Relaxed surfaces of Sr2ScNi2O4Cl2F (Cmcm)

Miller indices refer to the conventional cell with roughly a = 4.1 Å, b = 41.2 Å, c = 4.1 Å. A slab's termination, or an adsorbate's site, needn't be the most stable one. Unless it was free, the lattice is the bulk crystal's, which may come from another functional.

A (010) slab (8 Cl, 4 F, 8 Ni, 16 O, 4 Sc and 8 Sr atoms), relaxed in r2SCAN+rVV10 with the first 28 atoms held:
48
Lattice="5.8792 0 0 0.0215 5.8837 0 0 0 33.7605" pbc="T T F"
Ni 0.735 0.739 12.339
Ni 3.685 3.681 12.339
Ni 3.675 0.736 12.379
Ni 0.746 3.678 12.379
O 2.213 2.208 12.451
O 5.154 2.208 12.496
O 2.225 5.15 12.496
O 5.164 5.15 12.451
O 0.737 0.733 14.434
O 3.676 0.734 14.389
O 0.747 3.676 14.389
O 3.687 3.675 14.434
Ni 2.215 2.203 14.546
Ni 5.155 2.205 14.506
Ni 2.226 5.147 14.506
Ni 5.166 5.145 14.546
Sc 0.738 0.734 16.459
Sc 3.688 3.676 16.459
O 2.213 2.205 16.653
O 5.153 2.205 16.672
O 2.224 5.147 16.672
O 5.164 5.147 16.653
Sr 3.678 0.734 18.052
Sr 0.749 3.676 18.052
Cl 0.737 0.735 19.185
Cl 3.688 3.677 19.185
Cl 3.676 0.737 21.2
Cl 0.747 3.679 21.2
Cl 2.212 2.208 7.68
Cl 5.163 5.15 7.68
Sr 5.152 2.208 8.86
Sr 2.223 5.15 8.86
O 0.737 0.737 10.236
O 3.677 0.737 10.218
O 0.748 3.679 10.218
O 3.687 3.679 10.236
Sc 2.212 2.208 10.417
Sc 5.162 5.15 10.417
Sr 0.736 0.737 22.265
Sr 3.687 3.679 22.265
F 2.211 2.209 23.625
F 5.151 2.208 23.626
F 2.222 5.15 23.626
F 5.162 5.15 23.625
Sr 3.676 0.738 24.985
Sr 0.747 3.68 24.985
Cl 0.736 0.738 26.101
Cl 3.687 3.68 26.101

A (021) slab (24 Cl, 12 F, 24 Ni, 48 O, 12 Sc and 24 Sr atoms), relaxed in r2SCAN+rVV10:
144
Lattice="8.3025 0 0 -2.086 20.7974 0 0 0 28.7137" pbc="T T F"
Cl -0.005 13.502 7.924
Cl 4.146 13.502 7.924
Sr -0.011 16.597 8.457
Sr 4.14 16.597 8.457
O 2.064 17.697 8.769
O 6.215 17.697 8.769
Ni 2.053 19.687 9.065
Ni 6.204 19.687 9.065
O -0.014 19.86 9.117
O 4.137 19.86 9.117
O -0.004 0.965 9.391
O 4.148 0.965 9.391
F -0.003 10.537 9.372
F 4.148 10.537 9.372
Ni 2.069 0.978 9.487
Ni 6.221 0.978 9.487
O 2.073 3.048 9.546
O 6.224 3.048 9.546
Sr 2.072 11.986 9.51
Sr 6.223 11.986 9.51
Sc -0.003 2.94 9.708
Sc 4.149 2.94 9.708
Cl -0.001 5.763 10.185
Cl 4.15 5.763 10.185
Cl 2.069 14.878 10.4
Cl 6.221 14.878 10.4
O -0.008 17.301 10.793
O 4.143 17.301 10.793
Sc 2.067 17.498 10.818
Sc 6.218 17.498 10.818
Sr -0.003 8.852 11.097
Sr 4.148 8.852 11.097
Ni -0.009 19.416 11.12
Ni 4.142 19.416 11.12
O 2.069 19.505 11.148
O 6.22 19.505 11.148
F 2.073 10.112 11.253
F 6.224 10.112 11.253
Ni 0.004 0.749 11.448
Ni 4.155 0.749 11.448
O 2.079 0.613 11.471
O 6.23 0.613 11.471
O 0 2.867 11.7
O 4.151 2.867 11.7
Sr 2.075 4.294 11.917
Sr 6.226 4.294 11.917
Cl -0.004 12.514 11.903
Cl 4.147 12.514 11.903
Sr -0.007 15.579 12.599
Sr 4.144 15.579 12.599
Cl 2.074 7.386 12.785
Cl 6.225 7.386 12.785
O 2.068 16.97 12.871
O 6.22 16.97 12.871
Ni 2.066 19.048 13.17
Ni 6.217 19.048 13.17
O -0.007 19.203 13.195
O 4.145 19.203 13.195
F -0.002 9.761 13.364
F 4.149 9.761 13.364
O 0.003 0.332 13.483
O 4.154 0.332 13.483
Ni 2.079 0.396 13.507
Ni 6.23 0.396 13.507
Sr 2.073 11.131 13.621
Sr 6.224 11.131 13.621
Sc 0.002 2.339 13.788
Sc 4.153 2.339 13.788
O 2.077 2.564 13.784
O 6.229 2.564 13.784
Cl 0.001 5.015 14.254
Cl 4.152 5.015 14.254
Cl 2.071 14.112 14.46
Cl 6.222 14.112 14.46
O -0.006 16.563 14.93
O 4.145 16.563 14.93
Sc 2.07 16.788 14.926
Sc 6.221 16.789 14.926
Sr -0.001 7.996 15.093
Sr 4.15 7.996 15.093
Ni -0.007 18.731 15.207
Ni 4.144 18.731 15.207
O 2.069 18.795 15.231
O 6.22 18.795 15.231
F 2.074 9.366 15.35
F 6.225 9.366 15.35
Ni 0.006 0.079 15.544
Ni 4.157 0.079 15.544
O -0.008 20.722 15.518
O 4.143 20.722 15.518
O 0.003 2.157 15.843
O 4.155 2.157 15.843
Cl -0.002 11.741 15.928
Cl 4.149 11.741 15.928
Sr 2.079 3.548 16.115
Sr 6.23 3.548 16.115
Cl 2.076 6.613 16.81
Cl 6.227 6.613 16.81
Sr -0.004 14.833 16.797
Sr 4.148 14.833 16.797
O 2.071 16.26 17.013
O 6.223 16.26 17.013
O -0.007 18.514 17.243
O 4.144 18.514 17.243
Ni 2.068 18.378 17.266
Ni 6.219 18.378 17.266
F -0.001 9.015 17.46
F 4.15 9.015 17.46
Sr 2.075 10.276 17.616
Sr 6.226 10.276 17.616
O 2.068 20.419 17.566
O 6.219 20.419 17.566
Ni -0.005 20.509 17.593
Ni 4.146 20.509 17.593
Sc 0.004 1.63 17.896
Sc 4.156 1.63 17.896
O 2.08 1.826 17.92
O 6.231 1.826 17.92
Cl 0.002 4.249 18.313
Cl 4.153 4.249 18.313
Cl 2.073 13.364 18.528
Cl 6.224 13.364 18.528
Sc 2.074 16.187 19.006
Sc 6.226 16.187 19.006
Sr 0 7.141 19.204
Sr 4.151 7.141 19.204
O -0.002 16.079 19.168
O 4.15 16.079 19.168
Ni 0.002 18.149 19.227
Ni 4.154 18.149 19.227
F 2.075 8.59 19.342
F 6.226 8.59 19.342
O 2.075 18.162 19.323
O 6.227 18.162 19.323
O 0 20.065 19.597
O 4.151 20.065 19.597
Ni 2.084 20.238 19.649
Ni 6.235 20.238 19.649
O 0.008 1.43 19.944
O 4.159 1.43 19.944
Sr 2.083 2.531 20.257
Sr 6.234 2.531 20.257
Cl 2.077 5.626 20.79
Cl 6.228 5.626 20.79

A (010) slab (16 Cl, 8 F, 16 Ni, 32 O, 8 Sc and 16 Sr atoms), relaxed in r2SCAN+rVV10 with the first 54 atoms held:
96
Lattice="5.8792 0 0 0.0215 5.8837 0 0 0 54.1358" pbc="T T F"
Sc 0.738 0.734 16.459
Sc 3.688 3.676 16.459
O 2.213 2.205 16.653
O 5.153 2.205 16.672
O 2.224 5.147 16.672
O 5.164 5.147 16.653
Sr 3.678 0.734 18.052
Sr 0.749 3.676 18.052
Cl 0.737 0.735 19.185
Cl 3.688 3.677 19.185
Cl 3.676 0.737 21.2
Cl 0.747 3.679 21.2
Sr 0.736 0.739 22.266
Sr 3.686 3.68 22.266
F 2.211 2.21 23.63
F 5.151 2.21 23.631
F 2.222 5.152 23.631
F 5.162 5.152 23.63
Sr 3.675 0.739 24.994
Sr 0.746 3.681 24.994
Cl 0.735 0.74 26.06
Cl 3.686 3.682 26.06
Cl 3.674 0.743 28.075
Cl 0.745 3.685 28.075
Sr 0.734 0.744 29.208
Sr 3.684 3.685 29.208
O 2.209 2.215 30.589
O 5.148 2.215 30.607
O 2.22 5.157 30.607
O 5.159 5.157 30.589
Sc 3.673 0.744 30.801
Sc 0.744 3.685 30.801
Ni 5.146 2.217 32.714
Ni 2.217 5.158 32.714
O 3.674 0.744 32.826
Ni 2.207 2.214 32.754
O 0.745 3.686 32.826
Ni 5.157 5.156 32.754
O 0.735 0.743 32.871
O 3.686 3.685 32.871
O 2.208 2.212 34.764
O 5.148 2.211 34.809
O 2.22 5.153 34.809
O 5.158 5.154 34.764
Ni 0.736 0.741 34.881
Ni 3.676 0.739 34.921
Ni 0.748 3.681 34.921
Ni 3.687 3.683 34.881
Sc 5.149 2.212 36.835
Sc 2.221 5.154 36.835
O 0.735 0.741 37.047
O 3.674 0.74 37.028
O 0.745 3.682 37.028
O 3.685 3.682 37.047
Cl 2.213 2.206 7.682
Cl 5.164 5.148 7.682
Sr 5.153 2.206 8.863
Sr 2.224 5.148 8.863
O 0.738 0.735 10.24
O 3.678 0.735 10.221
O 0.749 3.677 10.221
O 3.688 3.677 10.24
Sc 2.213 2.206 10.419
Sc 5.163 5.148 10.419
Ni 0.736 0.736 12.347
Ni 3.687 3.678 12.347
Ni 3.675 0.734 12.378
Ni 0.747 3.676 12.378
O 2.214 2.206 12.45
O 5.155 2.205 12.5
O 2.226 5.147 12.5
O 5.165 5.148 12.45
O 0.737 0.733 14.435
O 3.676 0.734 14.388
O 0.747 3.676 14.388
O 3.687 3.675 14.435
Ni 2.215 2.203 14.542
Ni 5.155 2.206 14.511
Ni 2.226 5.148 14.511
Ni 5.165 5.145 14.542
Sr 2.21 2.211 38.427
Sr 5.16 5.153 38.427
Cl 5.149 2.211 39.559
Cl 2.221 5.153 39.559
Cl 2.21 2.212 41.571
Cl 5.16 5.154 41.571
Sr 5.15 2.212 42.638
Sr 2.221 5.154 42.638
F 0.735 0.741 43.998
F 3.675 0.741 43.997
F 0.746 3.683 43.997
F 3.685 3.683 43.998
Sr 2.21 2.212 45.357
Sr 5.16 5.154 45.357
Cl 5.15 2.212 46.473
Cl 2.221 5.154 46.473
